Relaxed structures: P-6m2 TaN(11-20) on Fd-3m MgCu2(111)

3 cells of TaN(11-20) on 2 of MgCu2(111), with [1-100] along [10-1]; the film is strained by −1.7% and −3.3% in the plane and +1.3% along its normal. The learned potential PET-MAD placed the film on the substrate, for up to three pairs of terminations. DFT then relaxed up to 6 Å on each side of the interface, with the rest of the substrate held and the rest of the film rigid, and the same atoms of each slab alone.

The interface (24 Cu, 12 Mg, 24 N and 24 Ta atoms), relaxed in r2SCAN+rVV10:
84
Lattice="4.9071 0 0 0 8.4994 0 0 0 35.84" pbc="T T F"
Mg 4.904 0 6.615
Mg 2.45 4.249 6.615
Cu 4.906 2.834 7.032
Cu 2.452 7.084 7.032
Mg 2.452 1.415 7.546
Mg 4.905 5.665 7.546
Cu 4.905 1.418 9.024
Cu 1.224 3.542 9.025
Cu 3.679 3.538 9.023
Cu 2.452 5.667 9.024
Cu 1.225 7.788 9.023
Cu 3.678 7.792 9.025
Mg 2.453 1.416 10.541
Mg 4.907 5.665 10.541
Cu 4.906 -0.001 11.013
Cu 2.453 4.249 11.013
Mg 0 2.833 11.497
Mg 2.454 7.083 11.497
Cu 1.192 0.702 13.002
Cu 2.449 2.821 13.021
Cu 1.261 4.965 12.959
Cu 3.709 4.961 13.034
Cu 4.898 7.1 13.017
Cu 3.645 0.698 13.055
Mg 4.904 2.766 14.418
Mg 2.449 7.134 14.521
Cu 0.187 5.69 14.953
Cu 2.275 1.371 15.052
Mg 2.421 4.183 15.491
Mg 0.007 8.424 15.927
Cu 3.744 2.152 16.699
Cu 4.883 4.155 16.744
Cu 3.638 6.199 16.697
Cu 2.46 8.414 17.016
Cu 1.258 2.188 17.362
Cu 1.202 6.131 17.383
Ta 3.548 4.187 18.949
Ta 3.565 1.359 19.036
Ta 3.558 7.008 19.038
N 2.035 2.761 19.131
N 2.024 5.606 19.134
N 2.069 8.434 19.134
N 4.436 2.783 20.45
Ta 1.166 4.183 20.449
Ta 1.173 1.351 20.453
N 4.432 5.581 20.454
Ta 1.169 7.016 20.453
N 4.447 8.435 20.456
Ta 3.62 1.352 21.958
N 1.965 2.771 21.956
Ta 3.619 4.183 21.95
N 1.964 5.595 21.956
Ta 3.618 7.014 21.959
N 1.967 8.433 21.962
Ta 1.163 1.35 23.437
N 4.425 2.768 23.44
Ta 1.161 4.183 23.435
N 4.424 5.598 23.441
Ta 1.162 7.016 23.437
N 4.426 8.433 23.441
Ta 3.613 1.35 24.932
N 1.975 2.766 24.928
Ta 3.613 4.184 24.932
N 1.975 5.599 24.928
Ta 3.613 7.017 24.932
N 1.975 8.432 24.928
Ta 1.156 1.35 26.404
N 4.421 2.765 26.39
Ta 1.156 4.183 26.404
N 4.421 5.598 26.39
Ta 1.156 7.016 26.404
N 4.421 8.432 26.39
Ta 3.626 1.351 27.919
N 1.964 2.765 27.91
Ta 3.626 4.184 27.919
N 1.964 5.598 27.91
Ta 3.626 7.017 27.919
N 1.964 8.431 27.91
N 4.485 2.767 29.245
N 4.485 5.6 29.245
N 4.485 8.433 29.245
Ta 1.06 1.351 29.308
Ta 1.06 4.184 29.308
Ta 1.06 7.017 29.308

The strained slab of P-6m2 TaN(11-20) alone (24 N and 24 Ta atoms), relaxed in r2SCAN+rVV10:
48
Lattice="4.9071 0 0 0 8.4994 0 0 0 24" pbc="T T F"
Ta 3.557 1.345 6.854
N 2.092 2.761 6.922
Ta 3.557 4.178 6.854
N 2.092 5.594 6.922
Ta 3.557 7.011 6.854
N 2.092 8.427 6.922
Ta 1.202 1.345 8.26
N 4.464 2.761 8.259
Ta 1.202 4.178 8.26
N 4.464 5.594 8.259
Ta 1.202 7.011 8.26
N 4.464 8.427 8.259
Ta 3.645 1.345 9.764
N 1.989 2.761 9.769
Ta 3.645 4.178 9.764
N 1.989 5.594 9.769
Ta 3.645 7.011 9.764
N 1.989 8.427 9.769
Ta 1.185 1.345 11.247
Ta 1.185 4.178 11.247
Ta 1.185 7.011 11.247
N 4.449 2.761 11.253
N 4.449 5.594 11.253
N 4.449 8.427 11.253
Ta 3.638 1.345 12.743
N 2 2.76 12.739
Ta 3.638 4.178 12.743
N 2 5.593 12.739
Ta 3.638 7.011 12.743
N 2 8.427 12.739
Ta 1.181 1.344 14.216
N 4.446 2.76 14.201
Ta 1.181 4.177 14.216
N 4.446 5.593 14.201
Ta 1.181 7.011 14.216
N 4.446 8.426 14.201
Ta 3.65 1.346 15.73
N 1.989 2.76 15.722
Ta 3.65 4.179 15.73
N 1.989 5.593 15.722
Ta 3.65 7.012 15.73
N 1.989 8.426 15.722
Ta 1.084 1.346 17.119
N 4.509 2.761 17.056
Ta 1.084 4.179 17.119
N 4.509 5.594 17.056
Ta 1.084 7.012 17.119
N 4.509 8.427 17.056

The interface (24 Cu, 12 Mg, 24 N and 24 Ta atoms), relaxed in r2SCAN+rVV10:
84
Lattice="4.9071 0 0 0 8.4994 0 0 0 35.84" pbc="T T F"
Cu 0 2.834 6.506
Cu 2.453 7.084 6.506
Mg 2.453 1.415 6.984
Mg 4.906 5.664 6.984
Cu 4.901 1.416 8.428
Cu 1.226 3.541 8.431
Cu 3.678 3.545 8.428
Cu 2.448 5.666 8.428
Cu 1.225 7.794 8.428
Cu 3.68 7.791 8.431
Mg 2.453 1.413 9.948
Mg 0 5.663 9.948
Cu 0 0.001 10.407
Cu 2.453 4.25 10.407
Mg 0.001 2.83 10.921
Mg 2.454 7.079 10.921
Cu 1.251 0.737 12.437
Cu 3.704 0.744 12.436
Cu 2.45 2.837 12.391
Cu 1.197 4.976 12.379
Cu 3.685 4.986 12.382
Cu 0.035 7.111 12.42
Mg 2.557 7.171 13.862
Mg 4.861 2.84 13.977
Cu 4.873 5.641 14.446
Cu 2.51 1.497 14.51
Mg 2.361 4.264 14.58
Mg 0.115 0.077 14.853
Cu 1.475 6.471 16.166
Cu 3.883 6.545 16.418
Cu 2.687 0.072 16.472
Cu 1.444 2.225 16.683
Cu 3.855 2.208 16.734
Cu 2.861 4.484 16.88
Mg 0.341 4.503 17.425
Mg 0.243 8.419 17.63
Ta 2.766 6.296 19.024
Ta 2.752 0.642 19.112
Ta 2.754 3.447 19.132
N 1.244 2.039 19.235
N 1.236 4.88 19.267
N 1.248 7.719 19.263
Ta 0.357 0.636 20.575
N 3.629 2.048 20.581
Ta 0.362 3.465 20.572
N 3.621 4.892 20.558
Ta 0.367 6.301 20.555
N 3.625 7.708 20.562
Ta 2.812 0.633 22.07
N 1.16 2.054 22.083
Ta 2.81 3.472 22.075
N 1.158 4.89 22.075
Ta 2.815 6.303 22.057
N 1.161 7.715 22.077
Ta 0.356 6.304 23.548
Ta 0.356 0.637 23.552
N 3.618 2.054 23.558
Ta 0.355 3.471 23.552
N 3.618 4.89 23.555
N 3.619 7.719 23.555
Ta 2.808 0.638 25.047
N 1.17 2.054 25.042
Ta 2.808 3.471 25.047
N 1.17 4.887 25.042
Ta 2.808 6.304 25.047
N 1.17 7.72 25.042
Ta 0.351 0.638 26.519
N 3.616 2.053 26.505
Ta 0.351 3.471 26.519
N 3.616 4.886 26.505
Ta 0.351 6.304 26.519
N 3.616 7.72 26.505
Ta 2.82 0.639 28.033
N 1.159 2.053 28.025
Ta 2.82 3.472 28.033
N 1.159 4.886 28.025
Ta 2.82 6.305 28.033
N 1.159 7.719 28.025
Ta 0.254 0.639 29.423
N 3.679 2.054 29.36
Ta 0.254 3.472 29.423
N 3.679 4.888 29.36
Ta 0.254 6.305 29.423
N 3.679 7.721 29.36

The interface (24 Cu, 12 Mg, 24 N and 24 Ta atoms), relaxed in r2SCAN+rVV10:
84
Lattice="4.9071 0 0 0 8.4994 0 0 0 35.84" pbc="T T F"
Cu 2.451 0.022 6.75
Cu 1.243 2.114 6.75
Cu 3.661 2.115 6.751
Cu 4.905 4.271 6.75
Cu 1.207 6.364 6.751
Cu 3.696 6.364 6.75
Mg 2.452 4.248 8.041
Mg 4.906 8.498 8.041
Cu 4.906 2.834 8.664
Cu 2.453 7.084 8.664
Mg 2.454 1.415 9.165
Mg 0 5.664 9.165
Cu 0 1.415 10.633
Cu 1.23 3.544 10.632
Cu 3.679 3.543 10.633
Cu 2.454 5.664 10.633
Cu 1.225 7.793 10.633
Cu 3.684 7.794 10.632
Mg 4.903 5.668 12.119
Mg 2.436 1.429 12.168
Cu 2.406 4.218 12.606
Cu 0.05 8.498 12.677
Mg 4.875 2.844 13.15
Mg 2.475 7.103 13.111
Cu 3.569 5.025 14.509
Cu 3.711 0.811 14.575
Cu 1.085 4.912 14.552
Cu 0.161 7.053 14.641
Cu 2.377 2.869 14.675
Cu 1.284 0.682 14.801
Mg 3.037 7.372 16.053
Mg 4.759 2.633 16.168
Cu 4.517 5.317 16.647
Cu 2.373 1.745 16.855
Mg 1.977 4.567 16.909
Mg 0.744 7.929 17.316
Ta 3.599 0.509 18.918
N 2.105 1.951 18.943
Ta 3.678 3.342 18.878
Ta 3.666 6.184 18.9
N 2.155 4.753 19.005
N 2.091 7.579 18.982
Ta 1.233 0.511 20.323
N 4.516 1.932 20.33
Ta 1.271 3.344 20.323
N 4.535 4.763 20.341
Ta 1.266 6.173 20.331
N 4.511 7.588 20.367
Ta 3.695 0.51 21.839
N 2.046 1.928 21.835
Ta 3.707 3.344 21.833
N 2.054 4.759 21.84
Ta 3.705 6.176 21.848
N 2.046 7.592 21.844
Ta 1.244 0.511 23.317
N 4.508 1.929 23.321
Ta 1.247 3.343 23.316
N 4.511 4.759 23.323
Ta 1.247 6.176 23.32
N 4.508 7.594 23.325
Ta 3.698 0.511 24.814
N 2.06 1.927 24.81
Ta 3.698 3.344 24.814
N 2.06 4.76 24.81
Ta 3.698 6.178 24.814
N 2.06 7.593 24.81
Ta 1.24 0.511 26.287
N 4.505 1.926 26.272
Ta 1.24 3.344 26.287
N 4.505 4.759 26.272
Ta 1.24 6.177 26.287
N 4.505 7.593 26.272
Ta 3.71 0.512 27.801
N 2.049 1.926 27.793
Ta 3.71 3.345 27.801
N 2.049 4.759 27.793
Ta 3.71 6.178 27.801
N 2.049 7.592 27.793
N 4.569 1.927 29.127
N 4.569 4.761 29.127
N 4.569 7.594 29.127
Ta 1.144 0.512 29.19
Ta 1.144 3.345 29.19
Ta 1.144 6.178 29.19
